Relaxed structures: amorphous Ni71Al29

A learned potential made each cell by melting and quenching, and DFT then relaxed it at 0 K.

A cell of the glass, with its volume free (Al28Ni69), relaxed in r2SCAN:
97
Lattice="10.3491 0 0 0 10.3491 0 0 0 10.3491" pbc="T T T"
Ni 8.237 7.633 0.01
Al 2.269 2.95 0.135
Al 1.923 6.246 0.298
Ni 0.066 1.668 0.573
Ni 4.216 4.265 0.706
Ni 0.471 4.389 0.772
Ni 6.935 3.854 0.939
Ni 6.165 6.029 0.933
Ni 6.858 9.633 0.94
Al 9.338 9.783 0.94
Ni 7.878 1.548 1.02
Ni 0.024 7.602 1.144
Ni 2.686 8.458 1.193
Al 5.481 2.072 1.327
Ni 8.793 5.618 1.35
Ni 5.174 8.091 1.374
Al 1.966 0.453 1.61
Ni 4.447 10.3 1.597
Ni 3.799 6.3 1.838
Ni 8.984 3.243 2.181
Al 7.544 7.643 2.232
Ni 3.414 2.304 2.386
Ni 1.019 2.682 2.412
Al 2.471 4.496 2.494
Ni 5.239 4.395 2.715
Ni 1.587 6.741 2.737
Ni 9.719 0.969 2.825
Ni 0.787 9.154 2.776
Al 7.158 0.545 3.013
Ni 0.048 4.818 3.103
Ni 5.629 6.623 3.228
Al 7.707 5.061 3.409
Ni 9.537 6.923 3.435
Ni 6.874 2.825 3.455
Al 3.368 8.239 3.464
Ni 5.808 9.022 3.548
Ni 8.7 9.171 3.589
Al 4.257 0.568 3.825
Ni 1.766 1.051 3.944
Ni 3.633 5.66 4.217
Al 9.952 2.925 4.495
Ni 2.087 3.294 4.585
Al 4.517 3.292 4.617
Ni 7.424 7.175 4.694
Ni 0.9 7.916 4.755
Al 1.246 5.569 4.929
Al 0.01 10.155 4.926
Ni 8.386 1.229 4.982
Ni 5.907 5.116 5.127
Ni 5.974 1.468 5.3
Ni 2.498 9.651 5.308
Al 5.098 7.406 5.379
Ni 9.061 5.393 5.462
Al 7.282 9.572 5.489
Ni 3.435 1.572 5.785
Ni 7.533 3.39 5.838
Ni 2.804 7.236 5.877
Ni 9.249 8.005 5.854
Ni 4.831 9.725 5.9
Ni 3.012 4.716 6.409
Ni 1.068 1.296 6.46
Ni 0.677 3.791 6.503
Ni 5.144 3.54 7.008
Ni 0.439 6.333 7.023
Ni 6.656 7.964 6.985
Al 9.191 2.198 7.071
Al 1.069 8.726 7.07
Ni 7.04 5.386 7.175
Ni 9.373 10.08 7.153
Ni 7.248 0.861 7.271
Ni 4.779 6.057 7.314
Ni 2.893 0.004 7.591
Al 4.986 1.08 7.619
Ni 4.245 8.309 7.71
Al 2.687 2.61 7.753
Ni 9.209 4.526 7.817
Al 8.625 7.003 7.874
Al 2.513 6.626 8.074
Ni 7.161 3.051 8.394
Ni 0.451 2.574 8.717
Ni 1.184 4.705 8.732
Ni 3.437 4.592 8.831
Al 7.563 9.369 8.821
Al 0.886 0.321 8.989
Ni 10.04 8.61 9.147
Ni 8.827 1.012 9.216
Al 5.688 4.83 9.182
Ni 6.247 7.335 9.161
Ni 2.26 8.683 9.258
Ni 4.679 2.633 9.371
Ni 7.824 5.416 9.544
Ni 6.333 0.948 9.602
Ni 10.068 6.204 9.596
Al 4.779 9.316 9.722
Ni 3.215 0.772 9.91
Ni 4.09 6.834 9.863
Al 8.933 3.393 10.025

A cell of the glass, with its volume free (Al28Ni69), relaxed in r2SCAN:
97
Lattice="10.3675 0 0 0 10.3675 0 0 0 10.3675" pbc="T T T"
Ni 1.199 7.66 0.004
Al 9.933 1.536 0.052
Al 6.361 3.119 0.131
Ni 2.511 5.413 0.198
Ni 9.677 6.132 0.23
Al 5.114 6.029 0.308
Ni 8.662 3.798 0.645
Ni 3.777 9.762 0.635
Ni 7.865 9.518 0.696
Al 4.044 1.742 0.762
Ni 5.76 8.343 0.813
Ni 7.839 1.53 1.22
Ni 3.39 7.424 1.211
Ni 4.354 4.003 1.317
Ni 1.61 0.997 1.396
Al 2 3.307 1.471
Al 7.713 6.915 1.503
Ni 9.739 8.235 1.707
Ni 6.62 4.765 1.819
Ni 1.705 9.066 1.866
Al 6.072 0.104 2.106
Ni 1.198 6.687 2.083
Ni 10.117 2.413 2.182
Al 10.137 4.845 2.256
Al 9.353 0.095 2.468
Ni 5.733 2.4 2.584
Ni 5.302 6.644 2.702
Al 3.045 5.266 2.801
Ni 4.567 8.853 2.761
Al 3.188 0.262 2.962
Al 7.981 3.184 2.983
Ni 7.419 8.7 3.1
Ni 3.439 2.634 3.269
Ni 9.372 6.785 3.583
Ni 2.963 7.474 3.649
Ni 0.969 0.502 3.806
Ni 1.211 3.332 3.774
Ni 5.109 4.496 3.834
Ni 7.383 1.021 3.917
Al 7.264 5.769 3.926
Al 0.797 8.368 3.934
Ni 1.208 5.781 4.312
Ni 5.102 0.365 4.372
Ni 9.475 1.868 4.454
Ni 9.481 4.318 4.528
Ni 9.197 9.607 4.694
Al 5.479 8.256 4.783
Ni 3.091 9.389 5.108
Al 4.991 2.544 5.152
Ni 7.072 3.746 5.168
Al 3.795 5.98 5.239
Al 2.583 1.384 5.3
Ni 7.799 7.71 5.254
Ni 2.741 3.871 5.496
Ni 7.043 9.969 5.745
Ni 10.05 7.368 5.861
Ni 0.648 2.607 6.032
Ni 6.057 6.115 5.951
Ni 1.979 7.447 6.089
Ni 8.4 5.576 6.214
Al 0.7 9.815 6.167
Ni 6.795 1.818 6.548
Al 0.538 5.12 6.453
Ni 9.064 0.923 6.578
Ni 8.801 3.26 6.671
Al 4.837 0.027 6.8
Ni 4.816 4.245 6.771
Ni 4.256 7.747 6.773
Ni 6.501 8.197 7.149
Ni 3.553 2.29 7.232
Ni 8.821 8.906 7.158
Ni 3.013 5.655 7.482
Ni 2.751 9.343 7.546
Ni 1.639 1.045 7.631
Al 6.854 4.277 7.749
Ni 1.767 3.751 7.943
Ni 0.687 8.19 8.035
Ni 9.011 6.752 8.135
Ni 10.274 2.418 8.306
Ni 5.371 6.264 8.322
Al 7.309 10.359 8.276
Ni 5.525 2.223 8.456
Ni 9.939 0.066 8.57
Al 9.278 4.513 8.681
Ni 0.95 5.924 8.716
Ni 7.969 2.213 8.907
Ni 5.033 8.955 8.909
Ni 3.752 0.651 8.954
Al 3.129 7.445 9.043
Al 3.938 3.988 9.135
Al 7.169 7.752 9.323
Ni 2.074 2.172 9.685
Ni 9.438 8.498 9.729
Ni 7.346 5.426 9.849
Al 1.624 9.951 9.753
Ni 5.962 0.535 10.163
Ni 0.561 3.95 10.206

A cell of the glass, with its volume free (Al30Ni73), relaxed in r2SCAN:
103
Lattice="10.5407 0 0 0 10.5407 0 0 0 10.5407" pbc="T T T"
Al 0.92 2.237 0.382
Ni 9.406 3.512 0.548
Ni 2.825 3.677 0.455
Ni 4.919 5.278 0.503
Ni 6.13 0.944 0.567
Ni 8.502 7.332 0.751
Al 7.566 5.151 0.912
Al 0.371 9.545 0.854
Ni 8.373 9.819 0.889
Al 4.187 7.43 0.978
Al 10.279 5.565 1.313
Ni 3.835 1.016 1.421
Ni 9.602 1.23 1.423
Ni 2.97 9.427 1.63
Al 7.372 2.633 1.795
Ni 4.962 3.287 1.774
Ni 1.887 7.363 1.757
Ni 6.369 7.102 1.946
Al 2.365 5.149 2.147
Al 5.592 9.748 2.107
Ni 1.453 0.719 2.179
Ni 10.236 7.862 2.306
Ni 0.722 3.39 2.455
Ni 7.635 0.527 2.834
Al 2.907 2.514 2.896
Ni 8.982 4.142 2.924
Ni 4.466 5.715 2.867
Ni 6.655 4.795 3.023
Ni 8.463 6.429 3.055
Al 8.027 8.722 3.074
Ni 4.316 8.061 3.231
Ni 9.966 10.133 3.249
Ni 5.442 1.444 3.368
Ni 0.33 5.673 3.534
Al 9.644 1.954 3.646
Ni 1.599 9.143 3.673
Ni 3.586 10.538 3.754
Ni 2.279 6.843 4.08
Ni 7.396 2.754 4.185
Al 4.947 3.693 4.203
Ni 1.299 1.351 4.411
Ni 2.5 4.354 4.443
Al 6.408 6.978 4.379
Ni 6.047 9.632 4.455
Ni 10.189 7.735 4.624
Ni -0.001 3.768 4.958
Ni 3.636 2.014 5.133
Ni 4.323 6.257 5.139
Al 8.012 0.502 5.171
Al 8.948 5.753 5.226
Al 3.444 8.594 5.262
Ni 6.545 4.729 5.529
Ni 8.046 8.413 5.549
Al 0.111 9.932 5.522
Al 1.086 5.793 5.888
Ni 2.379 0.025 6.041
Ni 6.092 2.071 6.019
Ni 10.001 1.628 6.108
Ni 1.405 8.099 6.25
Al 4.717 0.155 6.315
Al 8.436 3.401 6.298
Ni 5.477 8.142 6.319
Al 1.711 2.716 6.379
Ni 4.083 4.348 6.362
Ni 6.895 10.1 6.88
Ni 9.686 7.438 7.101
Ni 7.865 5.63 7.301
Ni 5.576 6.008 7.332
Ni 10.168 4.767 7.404
Al 3.293 6.494 7.379
Ni 9.241 9.958 7.377
Ni 4.004 2.406 7.467
Ni 8.084 1.569 7.688
Ni 3.204 8.786 7.683
Ni 0.937 0.727 7.762
Al 6.147 3.669 7.812
Ni 2.056 4.539 7.807
Al 7.314 7.875 7.96
Ni 1.112 6.674 8.315
Ni 3.362 0.44 8.353
Ni 5.381 9.343 8.385
Ni 5.841 1.234 8.52
Al 10.169 2.609 8.537
Al 0.785 9.067 8.463
Ni 2.076 2.481 8.915
Ni 8.25 3.922 8.938
Ni 4.173 4.503 8.933
Ni 4.649 7.235 9.216
Al 9.242 6.09 9.255
Al 7.49 10.264 9.272
Ni 9.144 8.556 9.398
Ni 6.704 5.964 9.462
Ni 9.945 0.38 9.608
Ni 0.678 4.549 9.771
Al 4.26 2.186 9.956
Ni 2.476 8.322 9.992
Ni 8.086 1.819 10.104
Ni 1.997 0.254 10.196
Ni 6.288 3.444 10.224
Ni 2.644 5.953 10.19
Al 4.336 9.917 10.265
Ni 0.378 7.293 10.449
Ni 6.402 8.449 10.464
